Relaxed structures from a DFT study of these cases:
- F in place of one Co atom 0.2 Å below the Al/Co-terminated CoAl(110) surface
- F in place of one Co atom 2.1 Å below the Al/Co-terminated CoAl(110) surface
- F in place of one Co atom 4.1 Å below the Al/Co-terminated CoAl(110) surface

They can include metastable forms, forms that only their symmetry keeps from distorting, and reference structures, such as a clean host or a free molecule. Many lattices were held, and may come from another functional. Learned potentials proposed many of the starting structures, and made any amorphous part.

A slab (36 Al, 35 Co and 1 F atoms), relaxed in rev-vdW-DF2 with the first 24 atoms held:
72
Lattice="8.509 0 0 -2.8363 8.0223 0 0 0 23.5" pbc="T T F"
Al 0 0 5.5
Co 6.145 0.669 5.5
Al 3.782 1.337 5.5
Co 1.418 2.006 5.5
Al -0.945 2.674 5.5
Co 5.2 3.343 5.5
Al 2.836 4.011 5.5
Co 0.473 4.68 5.5
Al -1.891 5.348 5.5
Co 4.255 6.017 5.5
Al 1.891 6.685 5.5
Co -0.473 7.354 5.5
Co 4.255 0 7.506
Al 1.891 0.669 7.506
Co -0.473 1.337 7.506
Al 5.673 2.006 7.506
Co 3.309 2.674 7.506
Al 0.945 3.343 7.506
Co -1.418 4.011 7.506
Al 4.727 4.68 7.506
Co 2.364 5.348 7.506
Al 0 6.017 7.506
Co -2.364 6.685 7.506
Al 3.782 7.354 7.506
Al 0 0.001 9.509
Co 6.145 0.671 9.509
Al 3.779 1.335 9.5
Co 1.414 2.005 9.51
Al -0.947 2.677 9.512
Co 5.2 3.342 9.514
Al 2.835 4.012 9.501
Co 0.472 4.681 9.517
Al -1.889 5.344 9.511
Co 4.259 6.018 9.508
Al 1.891 6.685 9.501
Co -0.474 7.351 9.513
Al 1.887 0.658 11.523
Co -0.475 1.347 11.516
Al 5.673 2.009 11.522
Co 3.3 2.669 11.493
Al 0.937 3.349 11.525
Co 7.088 4.011 11.545
Al 4.727 4.678 11.52
Co 2.371 5.354 11.5
Al -0.002 6.015 11.532
Co 6.146 6.674 11.512
Al 3.785 7.36 11.514
Co 1.416 8.021 11.502
Co 6.152 0.688 13.501
Al 3.772 1.331 13.501
Co 1.405 2.004 13.497
Co 5.197 3.346 13.512
Al 2.826 4.003 13.498
Co 0.461 4.691 13.532
Co 4.257 6.02 13.504
Al 1.902 6.697 13.512
Co -0.483 7.325 13.546
Al 5.673 8.008 13.493
Al -0.954 2.707 13.608
Al 6.615 5.332 13.582
Co 4.239 0.021 15.423
Co 8.057 1.237 15.416
Co 3.362 2.672 15.424
Co 2.308 5.31 15.416
Co 6.032 6.708 15.481
Al 1.922 0.701 15.622
Al 5.698 1.982 15.597
Al 0.966 3.282 15.586
Al 4.628 4.687 15.564
Al 0.079 6.044 15.656
Al 3.706 7.329 15.653
F -1.216 5.746 16.831

A slab (36 Al, 35 Co and 1 F atoms), relaxed in rev-vdW-DF2 with the first 24 atoms held:
72
Lattice="8.509 0 0 -2.8363 8.0223 0 0 0 23.5" pbc="T T F"
Al 0 0 5.5
Co 6.145 0.669 5.5
Al 3.782 1.337 5.5
Co 1.418 2.006 5.5
Al -0.945 2.674 5.5
Co 5.2 3.343 5.5
Al 2.836 4.011 5.5
Co 0.473 4.68 5.5
Al -1.891 5.348 5.5
Co 4.255 6.017 5.5
Al 1.891 6.685 5.5
Co -0.473 7.354 5.5
Co 4.255 0 7.506
Al 1.891 0.669 7.506
Co -0.473 1.337 7.506
Al 5.673 2.006 7.506
Co 3.309 2.674 7.506
Al 0.945 3.343 7.506
Co -1.418 4.011 7.506
Al 4.727 4.68 7.506
Co 2.364 5.348 7.506
Al 0 6.017 7.506
Co -2.364 6.685 7.506
Al 3.782 7.354 7.506
Al 0.001 0.001 9.509
Co 6.145 0.672 9.508
Al 3.779 1.336 9.503
Co 1.413 2.006 9.511
Al -0.947 2.679 9.51
Co 5.201 3.341 9.513
Al 2.836 4.01 9.502
Co 0.472 4.68 9.517
Al -1.888 5.344 9.51
Co 4.259 6.016 9.505
Al 1.891 6.687 9.502
Co -0.473 7.352 9.514
Co 4.252 0.003 11.506
Al 1.888 0.667 11.53
Co -0.478 1.354 11.507
Al 5.67 2.007 11.523
Co 3.3 2.667 11.498
Al 0.944 3.344 11.533
Co -1.416 4.01 11.544
Al 4.731 4.676 11.519
Co 2.373 5.351 11.491
Al 0.002 6.016 11.535
Co -2.357 6.672 11.505
Al 3.785 7.356 11.51
Al 8.506 0.001 13.454
Co 6.151 0.681 13.501
Al 3.767 1.327 13.532
Co 1.401 2.011 13.534
Co 5.197 3.336 13.506
Al 2.84 4.005 13.499
Co 0.486 4.683 13.532
Co 4.274 6.016 13.489
Al 1.898 6.695 13.505
Co -0.486 7.339 13.532
Al -0.955 2.709 13.603
Al -1.875 5.318 13.595
Co 8.059 1.229 15.399
Co 3.341 2.715 15.443
Co 2.382 5.348 15.383
Co 6.103 6.79 15.396
Co 1.394 7.979 15.446
Al 5.665 1.954 15.591
Al 4.737 4.722 15.583
Al 1.934 0.701 15.69
Al 0.909 3.328 15.661
Al -0.059 5.979 15.664
Al 3.736 7.336 15.655
F -0.063 4.474 16.821

A slab (36 Al, 35 Co and 1 F atoms), relaxed in rev-vdW-DF2 with the first 24 atoms held:
72
Lattice="8.509 0 0 -2.8363 8.0223 0 0 0 23.5" pbc="T T F"
Al 0 0 5.5
Co 6.145 0.669 5.5
Al 3.782 1.337 5.5
Co 1.418 2.006 5.5
Al -0.945 2.674 5.5
Co 5.2 3.343 5.5
Al 2.836 4.011 5.5
Co 0.473 4.68 5.5
Al -1.891 5.348 5.5
Co 4.255 6.017 5.5
Al 1.891 6.685 5.5
Co -0.473 7.354 5.5
Co 4.255 0 7.506
Al 1.891 0.669 7.506
Co -0.473 1.337 7.506
Al 5.673 2.006 7.506
Co 3.309 2.674 7.506
Al 0.945 3.343 7.506
Co -1.418 4.011 7.506
Al 4.727 4.68 7.506
Co 2.364 5.348 7.506
Al 0 6.017 7.506
Co -2.364 6.685 7.506
Al 3.782 7.354 7.506
Al 0.007 0.003 9.504
Co 6.145 0.671 9.505
Al 3.787 1.339 9.517
Co 1.418 2.005 9.515
Al 7.559 2.672 9.517
Co 5.196 3.349 9.519
Al 2.832 4.009 9.505
Co 0.456 4.671 9.496
Al -1.889 5.349 9.505
Co 4.257 6.01 9.52
Al 1.886 6.683 9.503
Co -0.455 7.362 9.498
Al 1.906 0.673 11.525
Co 8.029 1.312 11.535
Al 5.669 2.014 11.522
Co 3.308 2.691 11.52
Al 0.932 3.338 11.525
Co 7.078 4.023 11.522
Co 2.33 5.332 11.478
Al -0.001 6.015 11.519
Co -2.33 6.699 11.48
Al 3.787 7.339 11.493
Co 1.442 8.007 11.538
Al 4.715 4.715 11.582
Co 6.105 0.786 13.535
Al 3.762 1.335 13.542
Co 1.424 2.015 13.508
Al -0.931 2.686 13.541
Co 5.209 3.314 13.519
Al 2.861 4.048 13.541
Co 0.478 4.678 13.512
Al 6.575 5.36 13.546
Co -0.482 7.341 13.514
Al -2.802 8.006 13.549
Al 1.879 6.646 13.558
F 3.956 6.813 13.739
Co 8.015 1.294 15.459
Co 3.299 2.706 15.455
Co 7.08 4.031 15.452
Co 2.309 5.283 15.549
Co -2.296 6.706 15.545
Co 1.443 8.01 15.458
Al 1.914 0.694 15.637
Al 0.906 3.31 15.644
Al 0.008 6.015 15.646
Al 5.664 2.019 15.699
Al 4.736 4.675 15.693
Al 3.778 7.319 15.859

A slab (36 Al, 35 Co and 1 F atoms), relaxed in rev-vdW-DF2 with the first 24 atoms held:
72
Lattice="8.509 0 0 -2.8363 8.0223 0 0 0 23.5" pbc="T T F"
Al 0 0 5.5
Co 6.145 0.669 5.5
Al 3.782 1.337 5.5
Co 1.418 2.006 5.5
Al -0.945 2.674 5.5
Co 5.2 3.343 5.5
Al 2.836 4.011 5.5
Co 0.473 4.68 5.5
Al -1.891 5.348 5.5
Co 4.255 6.017 5.5
Al 1.891 6.685 5.5
Co -0.473 7.354 5.5
Co 4.255 0 7.506
Al 1.891 0.669 7.506
Co -0.473 1.337 7.506
Al 5.673 2.006 7.506
Co 3.309 2.674 7.506
Al 0.945 3.343 7.506
Co -1.418 4.011 7.506
Al 4.727 4.68 7.506
Co 2.364 5.348 7.506
Al 0 6.017 7.506
Co -2.364 6.685 7.506
Al 3.782 7.354 7.506
Al 0.002 0.005 9.497
Co 6.144 0.667 9.514
Al 3.784 1.339 9.514
Co 1.416 2.006 9.516
Al 7.556 2.672 9.519
Co 5.196 3.342 9.513
Al 2.831 4.01 9.505
Co 0.457 4.672 9.503
Al -1.888 5.345 9.497
Co 4.255 6.017 9.524
Al 1.889 6.683 9.504
Co -0.451 7.362 9.493
Co -2.324 6.702 11.438
Al 1.899 0.67 11.527
Co 8.027 1.312 11.527
Al 5.669 2.004 11.533
Co 3.308 2.689 11.523
Al 0.929 3.338 11.53
Co 7.065 4.025 11.532
Al 4.714 4.691 11.541
Co 2.338 5.338 11.491
Al -0.002 6.016 11.525
Al 3.781 7.335 11.545
Co 1.428 8.01 11.526
Co 6.122 0.703 13.528
Al 3.757 1.327 13.526
Co 1.416 2.01 13.508
Al -0.939 2.677 13.539
Co 5.2 3.295 13.53
Al 2.843 4.047 13.538
Co 0.48 4.683 13.517
Al 6.593 5.351 13.546
Al 1.917 6.663 13.547
Co -0.506 7.339 13.519
Al 5.656 8.007 13.538
F 4.765 6.163 13.882
Co 4.297 0.002 15.431
Co 3.335 2.714 15.437
Co 7.067 4.034 15.449
Co 8.032 1.292 15.45
Co 2.331 5.319 15.529
Al 0.923 3.319 15.63
Co -2.25 6.758 15.597
Al 1.942 0.704 15.661
Al 5.688 2.012 15.711
Al 0.017 6.027 15.652
Al 4.738 4.67 15.808
Al 3.763 7.367 15.807

A slab (36 Al, 35 Co and 1 F atoms), relaxed in rev-vdW-DF2 with the first 24 atoms held:
72
Lattice="8.509 0 0 -2.8363 8.0223 0 0 0 23.5" pbc="T T F"
Al 0 0 5.5
Co 6.145 0.669 5.5
Al 3.782 1.337 5.5
Co 1.418 2.006 5.5
Al -0.945 2.674 5.5
Co 5.2 3.343 5.5
Al 2.836 4.011 5.5
Co 0.473 4.68 5.5
Al -1.891 5.348 5.5
Co 4.255 6.017 5.5
Al 1.891 6.685 5.5
Co -0.473 7.354 5.5
Co 4.255 0 7.506
Al 1.891 0.669 7.506
Co -0.473 1.337 7.506
Al 5.673 2.006 7.506
Co 3.309 2.674 7.506
Al 0.945 3.343 7.506
Co -1.418 4.011 7.506
Al 4.727 4.68 7.506
Co 2.364 5.348 7.506
Al 0 6.017 7.506
Co -2.364 6.685 7.506
Al 3.782 7.354 7.506
Al 0.002 0.001 9.5
Co 6.148 0.665 9.518
Al 3.787 1.34 9.512
Co 1.418 2.006 9.513
Al 7.558 2.673 9.511
Co 5.198 3.35 9.52
Al 2.835 4.011 9.503
Co 0.46 4.673 9.502
Al -1.89 5.348 9.5
Co 4.255 6.015 9.527
Al 1.892 6.684 9.501
Co -0.459 7.359 9.499
Al 1.903 0.669 11.515
Co 8.029 1.322 11.511
Al 5.666 2.017 11.526
Co 3.311 2.694 11.519
Al 0.936 3.34 11.523
Co 7.079 4.024 11.527
Co 2.344 5.338 11.487
Al 0.005 6.016 11.518
Co -2.34 6.69 11.477
Co 1.437 8.01 11.515
Al 4.716 4.712 11.569
Al 3.793 7.317 11.562
Co 6.135 0.685 13.49
Al 3.775 1.321 13.508
Co 1.417 2 13.491
Al -0.942 2.673 13.512
Co 5.193 3.341 13.543
Al 2.864 4.062 13.531
Co 0.494 4.691 13.517
Al 6.574 5.372 13.523
Al 1.934 6.659 13.535
Co -0.472 7.344 13.498
Al 5.656 7.977 13.496
Co 8.02 1.28 15.409
Co 3.288 2.649 15.387
Co 7.058 4.011 15.418
Co -2.357 6.712 15.45
Co 1.441 8.006 15.426
Co 2.282 5.25 15.526
Al 3.785 7.327 15.534
Al 1.907 0.664 15.615
Al 5.676 1.989 15.648
Al 0.866 3.273 15.595
Al -0.023 6.013 15.62
Al 4.789 4.718 15.77
F 3.582 4.819 17.11

A slab (36 Al, 35 Co and 1 F atoms), relaxed in rev-vdW-DF2 with the first 24 atoms held:
72
Lattice="8.509 0 0 -2.8363 8.0223 0 0 0 23.5" pbc="T T F"
Al 0 0 5.5
Co 6.145 0.669 5.5
Al 3.782 1.337 5.5
Co 1.418 2.006 5.5
Al -0.945 2.674 5.5
Co 5.2 3.343 5.5
Al 2.836 4.011 5.5
Co 0.473 4.68 5.5
Al -1.891 5.348 5.5
Co 4.255 6.017 5.5
Al 1.891 6.685 5.5
Co -0.473 7.354 5.5
Co 4.255 0 7.506
Al 1.891 0.669 7.506
Co -0.473 1.337 7.506
Al 5.673 2.006 7.506
Co 3.309 2.674 7.506
Al 0.945 3.343 7.506
Co -1.418 4.011 7.506
Al 4.727 4.68 7.506
Co 2.364 5.348 7.506
Al 0 6.017 7.506
Co -2.364 6.685 7.506
Al 3.782 7.354 7.506
Al -0.001 -0.001 9.508
Co 6.183 0.683 9.463
Al 3.784 1.306 9.539
Co 1.426 1.996 9.525
Al -0.938 2.678 9.508
Co 5.184 3.33 9.516
Al 2.827 4.009 9.503
Co 0.471 4.694 9.525
Al 6.605 5.343 9.508
Co 4.236 6.016 9.518
Al 1.875 6.712 9.54
Co -0.503 7.341 9.489
Al 1.912 0.643 11.535
Co 8 1.319 11.524
Al 5.661 2.03 11.502
Co 3.271 2.705 11.516
Al 0.917 3.331 11.528
Co 7.08 4.024 11.514
Al 4.712 4.676 11.54
Co 2.354 5.303 11.518
Al 0.012 6.058 11.536
Co -2.358 6.678 11.52
Al 3.785 7.326 11.506
F 4.843 0.226 12.12
Co 1.384 1.989 13.503
Al 7.547 2.685 13.534
Co 5.167 3.298 13.514
Co 0.435 4.676 13.506
Al 6.567 5.33 13.545
Co 4.199 6.027 13.517
Al 5.656 8 13.546
Al 3.698 1.346 13.566
Al 2.805 3.998 13.554
Al 1.836 6.624 13.575
Co -0.55 7.318 13.577
Co 6.209 0.694 13.673
Co 1.366 8.01 15.437
Co 7.983 1.319 15.468
Co 3.247 2.661 15.486
Co 7.034 3.998 15.459
Co 2.313 5.311 15.49
Co 6.064 6.647 15.491
Al 1.829 0.646 15.679
Al 5.611 2.005 15.712
Al 0.886 3.321 15.659
Al 4.671 4.649 15.666
Al -0.053 5.995 15.683
Al 3.719 7.32 15.711

A slab (36 Al, 35 Co and 1 F atoms), relaxed in rev-vdW-DF2 with the first 24 atoms held:
72
Lattice="8.509 0 0 -2.8363 8.0223 0 0 0 23.5" pbc="T T F"
Al 0 0 5.5
Co 6.145 0.669 5.5
Al 3.782 1.337 5.5
Co 1.418 2.006 5.5
Al -0.945 2.674 5.5
Co 5.2 3.343 5.5
Al 2.836 4.011 5.5
Co 0.473 4.68 5.5
Al -1.891 5.348 5.5
Co 4.255 6.017 5.5
Al 1.891 6.685 5.5
Co -0.473 7.354 5.5
Co 4.255 0 7.506
Al 1.891 0.669 7.506
Co -0.473 1.337 7.506
Al 5.673 2.006 7.506
Co 3.309 2.674 7.506
Al 0.945 3.343 7.506
Co -1.418 4.011 7.506
Al 4.727 4.68 7.506
Co 2.364 5.348 7.506
Al 0 6.017 7.506
Co -2.364 6.685 7.506
Al 3.782 7.354 7.506
Al 0.001 0.002 9.511
Co 6.201 0.684 9.47
Al 3.789 1.315 9.473
Co 1.437 2 9.541
Al -0.934 2.685 9.514
Co 5.189 3.325 9.539
Al 2.833 4.019 9.502
Co 0.471 4.698 9.525
Al 6.603 5.342 9.516
Co 4.244 6.03 9.527
Al 1.883 6.71 9.549
Co -0.524 7.324 9.467
F 3.96 0.779 11.438
Co 8.02 1.333 11.535
Co 3.268 2.794 11.542
Al 0.925 3.351 11.544
Co -1.411 4.033 11.529
Al 4.735 4.702 11.544
Co 2.369 5.331 11.524
Al 0.023 6.069 11.542
Co -2.362 6.692 11.533
Al 3.731 7.377 11.544
Al 1.855 0.64 11.555
Al 5.717 2.012 11.552
Co 1.437 2.008 13.518
Co 5.185 3.331 13.516
Co 0.465 4.716 13.52
Co 4.237 6.045 13.523
Al 1.876 6.73 13.5
Al 8.503 0.013 13.578
Co 6.186 0.701 13.594
Al 3.779 1.342 13.623
Al -0.928 2.697 13.564
Al 2.827 4.035 13.573
Al 6.593 5.352 13.558
Co -0.522 7.342 13.596
Co -0.446 1.374 15.511
Co 3.293 2.698 15.505
Co 7.076 4.023 15.475
Co 2.352 5.392 15.464
Co 6.116 6.682 15.509
Co 1.424 8.006 15.466
Al 1.893 0.675 15.696
Al 5.664 2.022 15.697
Al 0.944 3.384 15.666
Al 4.707 4.689 15.665
Al -0.015 6.019 15.69
Al 3.786 7.377 15.687
